BaSrCa2Sb2O (Imm2)

This crystal was modelled from BaSr3Sb2O (I4mm; itself a constructed crystal) by replacing 66.7% of the Sr by Ca in an ordered pattern.

Our DFT code relaxed the cell in HSE06, with our DFT code's soft PAW datasets, plane waves to 420 eV, Gaussian smearing of 0.02 eV. A copy was also relaxed with r2SCAN (our DFT code) and the machine-learned potential MACE-MPA-0.

Computing times, on virtual CPUs of a shared AMD EPYC server
Method | k-points | One run
HSE06 (our DFT code) | 6×6×6 | 67 s on 6 CPUs
r2SCAN (our DFT code) | 6×6×6 | 1.8 min on 1 CPU
DD-PBE0 (VASP) | 3×3×3 | not given
MACE-MPA-0 | n/a | under 1 s on 1 CPU
One run is the wall time to compute the 7-atom cell from scratch, at fixed geometry with those k-points, plus any analysis of its bands, orbitals and charges, which differs between methods. One run of DD-PBE0 (VASP) leaves out the run for its permittivity.

Spin-orbit coupling is left out of the properties listed below, though the crystal holds Sb.

data_BaSrCa2Sb2O
_symmetry_space_group_name_H-M 'Imm2'
_symmetry_Int_Tables_number 44
_cell_length_a 4.841
_cell_length_b 4.913
_cell_length_c 17.605
_cell_angle_alpha 90
_cell_angle_beta 90
_cell_angle_gamma 90
loop_
_atom_site_label
_atom_site_fract_x
_atom_site_fract_y
_atom_site_fract_z
O1 0 0 0.1986
Ca1 0 0 0.3303
Sr1 0 0.5 0.1775
Ca2 0.5 0 0.1823
Sb1 0 0 0.5435
Sb2 0 0 0.8088
Ba1 0 0 0.9984

Property | HSE06 | r2SCAN | MACE-MPA-0
Band gap (eV) | 1.35 | 1.09 | n/a
Formation energy (eV/atom) | −1.712 | −1.827 | −1.622
Volume per atom (Å³) | 29.91 | 29.96 | 29.99
Bulk modulus (GPa) | 38 | 38 | 37
Harmonic-mean electron mass (m_e) | n/a | 0.234 | n/a
Harmonic-mean hole mass (m_e) | n/a | 0.29 | n/a

In HSE06 the gap is direct. PBEsol in our DFT code disagrees on the band gap, giving 0.62 eV.

At 0 K, PBEsol in our DFT code finds no imaginary vibration at the zone centre. Its HSE06 energy of mixing from BaSr3Sb2O and BaCa3Sb2O in the I4mm structure is +33 meV/atom.